Relaxed surfaces of Mn2VO5 (C2/c)

Miller indices refer to the conventional cell with roughly a = 7.9 Å, b = 8.4 Å, c = 7.3 Å, beta = 120.6°. A slab's termination, or an adsorbate's site, needn't be the most stable one. Unless it was free, the lattice is the bulk crystal's, which may come from another functional.

A (10-1) slab with H2O added as an adsorbate (2 H, 12 Mn, 31 O and 6 V atoms), relaxed in r2SCAN+U with the first 15 atoms held:
51
Lattice="7.4097 0 0 0 8.2653 0 0 0 24.208" pbc="T T F"
O 7.367 5.803 6.328
O 3.779 6.739 6.346
Mn 0.019 7.672 6.784
O 1.825 0.352 7.011
O 5.419 3.965 7.021
V 6.656 4.919 7.593
V 3.126 7.483 7.592
O 6.814 1.013 7.749
O 2.65 3.088 7.69
Mn 1.105 1.997 7.761
Mn 4.539 2.361 7.767
O 4.297 0.359 8.283
O 0.391 3.738 8.339
O 6.236 6.051 8.811
O 2.573 6.342 8.77
Mn 2.062 4.142 9.224
Mn 5.877 0.201 9.318
O 5.604 2.301 9.638
O 1.901 1.909 9.718
O 0.145 8.05 10.11
O 3.787 4.27 10.15
V 1.323 0.828 10.845
Mn 3.212 6.211 10.814
V 5.041 3.3 10.861
O 1.309 4.985 10.853
Mn 6.848 6.227 10.898
O 5.079 7.609 10.881
O 2.569 8.088 11.509
O 6.264 4.305 11.581
O 0.65 1.765 12.043
O 4.529 2.258 12.071
Mn 4.196 0.178 12.424
Mn 0.578 4.125 12.467
O 3.847 6.031 12.84
O 0.052 6.392 12.97
O 2.267 3.686 13.255
O 5.751 0.342 13.545
O 3.231 0.996 13.92
Mn 1.549 1.974 13.919
Mn 5.521 2.387 13.971
O 0.014 3.094 14.021
V 3.354 4.911 14.038
V 6.969 7.507 14.176
O 4.579 3.977 14.691
O 0.855 0.356 14.759
O 2.549 5.781 15.235
Mn 2.712 7.761 15.173
O 6.326 6.76 15.473
H 5.097 7.398 16.237
O 4.265 7.808 16.644
H 4.094 7.265 17.419

A (10-1) slab with H2O added as an adsorbate (2 H, 12 Mn, 31 O and 6 V atoms), relaxed in r2SCAN+U with the first 15 atoms held:
51
Lattice="7.4097 0 0 0 8.2653 0 0 0 24.208" pbc="T T F"
O 7.367 5.803 6.328
O 3.779 6.739 6.346
Mn 0.019 7.672 6.784
O 1.825 0.352 7.011
O 5.419 3.965 7.021
V 6.656 4.919 7.593
V 3.126 7.483 7.592
O 6.814 1.013 7.749
O 2.65 3.088 7.69
Mn 1.105 1.997 7.761
Mn 4.539 2.361 7.767
O 4.297 0.359 8.283
O 0.391 3.738 8.339
O 6.236 6.051 8.811
O 2.573 6.342 8.77
Mn 2.052 4.163 9.207
Mn 5.854 0.21 9.349
O 1.908 1.794 9.716
O 5.582 2.283 9.701
O 3.734 4.247 10.142
O 0.048 8.159 10.34
O 1.314 5.013 10.753
Mn 6.98 6.142 10.791
Mn 3.112 6.205 10.808
V 4.949 3.28 10.907
O 4.965 7.56 10.867
V 1.325 0.896 10.974
O 6.063 4.41 11.606
O 2.525 8.065 11.642
O 0.85 2.01 12.146
O 4.408 2.277 12.131
Mn 4.238 0.246 12.35
H 4.866 5.294 12.602
Mn 0.405 4.095 12.68
O 3.977 5.626 12.87
O 0.109 6.231 12.927
O 5.802 0.158 13.453
O 3.215 1.117 14.011
O 2.04 3.8 13.981
V 7.029 7.341 14.128
Mn 1.375 1.922 14.155
O 7.171 2.633 14.411
V 3.371 4.81 14.41
Mn 5.292 1.924 14.638
O 1.037 0.075 14.763
O 4.511 3.83 15.056
Mn 2.907 7.997 15.194
O 2.91 6.113 15.421
O 6.371 6.55 15.356
O 4.482 0.289 16.033
H 5.09 7.812 16.194

A (10-1) slab with H2O added as an adsorbate (2 H, 12 Mn, 31 O and 6 V atoms), relaxed in r2SCAN+U with the first 15 atoms held:
51
Lattice="7.4097 0 0 0 8.2653 0 0 0 24.208" pbc="T T F"
O 7.367 5.803 6.328
O 3.779 6.739 6.346
Mn 0.019 7.672 6.784
O 1.825 0.352 7.011
O 5.419 3.965 7.021
V 6.656 4.919 7.593
V 3.126 7.483 7.592
O 6.814 1.013 7.749
O 2.65 3.088 7.69
Mn 1.105 1.997 7.761
Mn 4.539 2.361 7.767
O 4.297 0.359 8.283
O 0.391 3.738 8.339
O 6.236 6.051 8.811
O 2.573 6.342 8.77
Mn 2.062 4.14 9.226
Mn 5.878 0.2 9.317
O 5.601 2.299 9.64
O 1.893 1.912 9.723
O 0.149 8.047 10.105
O 3.788 4.273 10.152
V 1.324 0.822 10.846
Mn 3.22 6.211 10.809
V 5.042 3.302 10.861
O 1.311 4.989 10.851
Mn 6.851 6.227 10.896
O 5.083 7.607 10.881
O 2.576 8.084 11.504
O 6.271 4.305 11.576
O 0.644 1.748 12.049
O 4.532 2.264 12.076
Mn 4.2 0.181 12.422
Mn 0.583 4.126 12.461
O 3.858 6.013 12.836
O 0.055 6.397 12.971
O 2.269 3.679 13.251
O 5.744 0.337 13.562
O 3.225 0.988 13.923
Mn 1.549 1.973 13.921
Mn 5.531 2.395 13.967
O 0.021 3.1 14.02
V 3.353 4.904 14.037
V 6.972 7.506 14.182
O 4.573 3.973 14.704
O 0.851 0.364 14.77
O 2.538 5.779 15.227
Mn 2.708 7.758 15.178
O 6.347 6.75 15.48
H 5.089 7.352 16.264
O 4.239 7.683 16.692
H 4.032 7.001 17.339

A (10-1) slab with NH3 added as an adsorbate (3 H, 12 Mn, 1 N, 30 O and 6 V atoms), relaxed in r2SCAN+U with the first 15 atoms held:
52
Lattice="7.4097 0 0 0 8.2653 0 0 0 24.208" pbc="T T F"
O 7.367 5.803 6.328
O 3.779 6.739 6.346
Mn 0.019 7.672 6.784
O 1.825 0.352 7.011
O 5.419 3.965 7.021
V 6.656 4.919 7.593
V 3.126 7.483 7.592
O 6.814 1.013 7.749
O 2.65 3.088 7.69
Mn 1.105 1.997 7.761
Mn 4.539 2.361 7.767
O 4.297 0.359 8.283
O 0.391 3.738 8.339
O 6.236 6.051 8.811
O 2.573 6.342 8.77
Mn 2.063 4.141 9.225
Mn 5.875 0.198 9.32
O 5.61 2.302 9.634
O 1.893 1.91 9.724
O 3.796 4.272 10.135
O 0.142 8.048 10.113
V 1.316 0.825 10.849
Mn 3.223 6.21 10.808
V 5.046 3.304 10.853
O 1.319 4.994 10.852
Mn 6.843 6.232 10.91
O 5.073 7.611 10.884
O 2.561 8.078 11.509
O 6.275 4.3 11.576
O 0.636 1.756 12.05
O 4.521 2.262 12.059
Mn 4.184 0.18 12.425
Mn 0.593 4.149 12.468
O 3.884 5.996 12.827
O 0.041 6.383 12.986
O 2.28 3.695 13.252
O 5.726 0.346 13.553
O 3.205 0.974 13.912
Mn 1.55 1.981 13.913
Mn 5.565 2.405 13.909
O 0.036 3.124 14.027
V 3.383 4.902 14.039
V 6.952 7.511 14.19
O 4.589 3.941 14.699
O 0.822 0.388 14.779
O 2.599 5.789 15.241
Mn 2.654 7.774 15.195
O 6.35 6.772 15.494
H 4.945 7.499 16.454
N 4.081 7.911 16.845
H 4.314 0.563 17.208
H 3.816 7.333 17.636

A (10-1) slab with NH3 added as an adsorbate (3 H, 12 Mn, 1 N, 30 O and 6 V atoms), relaxed in r2SCAN+U with the first 15 atoms held:
52
Lattice="7.4097 0 0 0 8.2653 0 0 0 24.208" pbc="T T F"
O 7.367 5.803 6.328
O 3.779 6.739 6.346
Mn 0.019 7.672 6.784
O 1.825 0.352 7.011
O 5.419 3.965 7.021
V 6.656 4.919 7.593
V 3.126 7.483 7.592
O 6.814 1.013 7.749
O 2.65 3.088 7.69
Mn 1.105 1.997 7.761
Mn 4.539 2.361 7.767
O 4.297 0.359 8.283
O 0.391 3.738 8.339
O 6.236 6.051 8.811
O 2.573 6.342 8.77
Mn 2.069 4.14 9.232
Mn 5.862 0.185 9.315
O 1.915 1.872 9.689
O 5.573 2.272 9.672
O 3.784 4.279 10.178
O 0.101 8.065 10.17
V 1.309 0.849 10.849
Mn 3.191 6.214 10.831
O 5.011 7.563 10.838
V 5.038 3.302 10.89
O 1.328 4.981 10.866
Mn 6.877 6.201 10.887
O 2.536 8.098 11.535
O 6.277 4.312 11.569
O 0.705 1.858 12.022
O 4.524 2.312 12.134
Mn 4.21 0.229 12.348
Mn 0.58 4.119 12.507
O 3.693 6.132 12.976
O 0.102 6.286 13.017
O 5.809 0.307 13.336
O 2.276 3.683 13.353
O 3.257 0.975 13.947
Mn 1.556 1.961 13.936
O 0.016 3.057 14.048
Mn 5.522 2.273 14.148
V 3.375 4.88 14.13
V 6.921 7.473 14.126
O 0.829 0.318 14.682
O 4.688 4.029 14.672
Mn 2.601 7.509 14.658
O 2.624 5.692 15.415
O 6.222 6.847 15.433
H 5.767 0.516 16.327
N 5.637 1.525 16.255
H 6.432 1.971 16.698
H 4.817 1.785 16.79

A (10-1) slab with NH3 added as an adsorbate (3 H, 12 Mn, 1 N, 30 O and 6 V atoms), relaxed in r2SCAN+U with the first 15 atoms held:
52
Lattice="7.4097 0 0 0 8.2653 0 0 0 24.208" pbc="T T F"
O 7.367 5.803 6.328
O 3.779 6.739 6.346
Mn 0.019 7.672 6.784
O 1.825 0.352 7.011
O 5.419 3.965 7.021
V 6.656 4.919 7.593
V 3.126 7.483 7.592
O 6.814 1.013 7.749
O 2.65 3.088 7.69
Mn 1.105 1.997 7.761
Mn 4.539 2.361 7.767
O 4.297 0.359 8.283
O 0.391 3.738 8.339
O 6.236 6.051 8.811
O 2.573 6.342 8.77
Mn 2.066 4.155 9.221
Mn 5.879 0.19 9.314
O 5.61 2.287 9.635
O 1.759 2.031 9.831
O 3.811 4.272 10.145
O 0.145 8.077 10.139
O 1.326 5.056 10.809
Mn 3.275 6.205 10.78
V 1.309 0.833 10.903
V 5.057 3.291 10.857
Mn 6.86 6.227 10.893
O 5.103 7.569 10.857
O 2.628 8.099 11.348
O 6.309 4.262 11.585
O 4.519 2.242 12.053
O 0.715 1.547 12.309
Mn 4.187 0.155 12.401
Mn 0.671 4.271 12.471
O 3.867 6.137 12.899
O 0.121 6.338 12.971
O 2.397 3.805 13.096
O 5.704 0.336 13.507
Mn 5.763 2.373 13.788
O 3.067 0.791 13.867
Mn 1.558 1.981 13.996
O 0.149 3.246 14.026
V 3.49 4.846 14.002
V 6.792 7.362 14.204
O 4.65 3.792 14.607
Mn 2.367 7.389 14.65
O 0.625 0.073 14.969
O 2.629 5.546 15.287
O 6.002 6.497 15.293
N 2.094 2.574 15.926
H 3.103 2.634 16.034
H 1.713 3.506 16.07
H 1.709 1.944 16.621

A (10-1) slab with NH3 added as an adsorbate (3 H, 12 Mn, 1 N, 30 O and 6 V atoms), relaxed in r2SCAN+U with the first 15 atoms held:
52
Lattice="7.4097 0 0 0 8.2653 0 0 0 24.208" pbc="T T F"
O 7.367 5.803 6.328
O 3.779 6.739 6.346
Mn 0.019 7.672 6.784
O 1.825 0.352 7.011
O 5.419 3.965 7.021
V 6.656 4.919 7.593
V 3.126 7.483 7.592
O 6.814 1.013 7.749
O 2.65 3.088 7.69
Mn 1.105 1.997 7.761
Mn 4.539 2.361 7.767
O 4.297 0.359 8.283
O 0.391 3.738 8.339
O 6.236 6.051 8.811
O 2.573 6.342 8.77
Mn 2.063 4.139 9.226
Mn 5.878 0.201 9.318
O 5.607 2.301 9.636
O 1.889 1.916 9.729
O 3.794 4.272 10.144
O 0.15 8.047 10.102
V 1.321 0.82 10.849
Mn 3.227 6.211 10.804
V 5.046 3.303 10.856
O 1.317 4.994 10.85
Mn 6.849 6.23 10.898
O 5.084 7.61 10.883
O 2.575 8.078 11.501
O 6.276 4.301 11.577
O 0.637 1.736 12.057
O 4.528 2.259 12.064
Mn 4.193 0.176 12.428
Mn 0.592 4.152 12.469
O 3.885 5.991 12.821
O 0.066 6.396 12.968
O 2.275 3.693 13.26
O 5.725 0.328 13.579
O 3.207 0.984 13.914
Mn 1.546 1.981 13.915
Mn 5.554 2.397 13.922
O 0.028 3.119 14.022
V 3.38 4.905 14.038
V 6.971 7.5 14.188
O 4.584 3.949 14.704
O 0.831 0.385 14.783
O 2.597 5.802 15.235
Mn 2.674 7.786 15.209
O 6.386 6.728 15.481
H 4.966 7.445 16.458
N 4.107 7.855 16.861
H 4.363 0.48 17.272
H 3.829 7.24 17.617

A (10-1) slab with NH3 added as an adsorbate (3 H, 12 Mn, 1 N, 30 O and 6 V atoms, net moment 2 μB), relaxed in r2SCAN+U with the first 15 atoms held:
52
Lattice="7.4097 0 0 0 8.2653 0 0 0 24.208" pbc="T T F"
O 7.367 5.803 6.328
O 3.779 6.739 6.346
Mn 0.019 7.672 6.784
O 1.825 0.352 7.011
O 5.419 3.965 7.021
V 6.656 4.919 7.593
V 3.126 7.483 7.592
O 6.814 1.013 7.749
O 2.65 3.088 7.69
Mn 1.105 1.997 7.761
Mn 4.539 2.361 7.767
O 4.297 0.359 8.283
O 0.391 3.738 8.339
O 6.236 6.051 8.811
O 2.573 6.342 8.77
Mn 2.051 4.142 9.239
Mn 5.873 0.193 9.328
O 1.923 1.875 9.704
O 5.533 2.282 9.667
O 3.746 4.313 10.218
O 0.116 8.103 10.194
O 1.281 5.015 10.825
Mn 3.155 6.261 10.792
V 1.35 0.858 10.891
V 4.981 3.292 10.893
Mn 6.864 6.206 10.861
O 5.059 7.534 10.877
O 6.209 4.297 11.557
O 2.597 8.101 11.557
O 0.753 1.878 12.058
O 4.461 2.275 12.135
Mn 4.301 0.155 12.448
Mn 0.54 4.169 12.505
O 0.021 6.289 12.935
O 2.275 3.914 13.306
O 3.775 6.362 13.362
O 5.909 0.384 13.504
O 3.344 0.849 14.012
Mn 1.517 1.952 14.003
Mn 5.517 2.435 13.977
O 7.32 3.25 14.009
V 6.982 7.399 14.173
V 3.294 4.929 14.267
O 0.985 0.044 14.774
Mn 2.787 7.541 14.81
O 4.464 3.906 14.878
O 6.243 6.673 15.416
O 2.419 5.783 15.474
H 4.89 7.426 16.312
N 3.973 7.84 16.553
H 4.114 0.539 16.827
H 3.594 7.327 17.341

A (10-1) slab (12 Mn, 30 O and 6 V atoms), relaxed in r2SCAN+U with the first 15 atoms held:
48
Lattice="7.4097 0 0 0 8.2653 0 0 0 24.208" pbc="T T F"
O 7.367 5.803 6.328
O 3.779 6.739 6.346
Mn 0.019 7.672 6.784
O 1.825 0.352 7.011
O 5.419 3.965 7.021
V 6.656 4.919 7.593
V 3.126 7.483 7.592
O 6.814 1.013 7.749
O 2.65 3.088 7.69
Mn 1.105 1.997 7.761
Mn 4.539 2.361 7.767
O 4.297 0.359 8.283
O 0.391 3.738 8.339
O 6.236 6.051 8.811
O 2.573 6.342 8.77
Mn 2.066 4.139 9.226
Mn 5.868 0.196 9.32
O 5.594 2.293 9.647
O 1.908 1.891 9.708
O 3.796 4.286 10.144
O 0.123 8.07 10.144
Mn 3.203 6.212 10.822
V 1.319 0.841 10.857
V 5.037 3.307 10.862
O 1.327 4.981 10.857
Mn 6.864 6.216 10.886
O 5.047 7.589 10.867
O 2.552 8.086 11.528
O 6.27 4.298 11.58
O 0.686 1.817 12.044
O 4.489 2.282 12.072
Mn 4.195 0.193 12.401
Mn 0.586 4.15 12.493
O 3.806 6.049 12.895
O 0.095 6.359 12.943
O 2.262 3.718 13.348
O 5.744 0.342 13.476
O 3.226 0.994 13.953
Mn 1.538 1.99 13.955
Mn 5.539 2.359 13.95
O 0.009 3.101 14.034
V 3.394 4.908 14.106
V 6.94 7.476 14.14
O 0.817 0.355 14.733
O 4.633 3.96 14.682
Mn 2.619 7.657 14.93
O 2.676 5.783 15.373
O 6.311 6.702 15.379
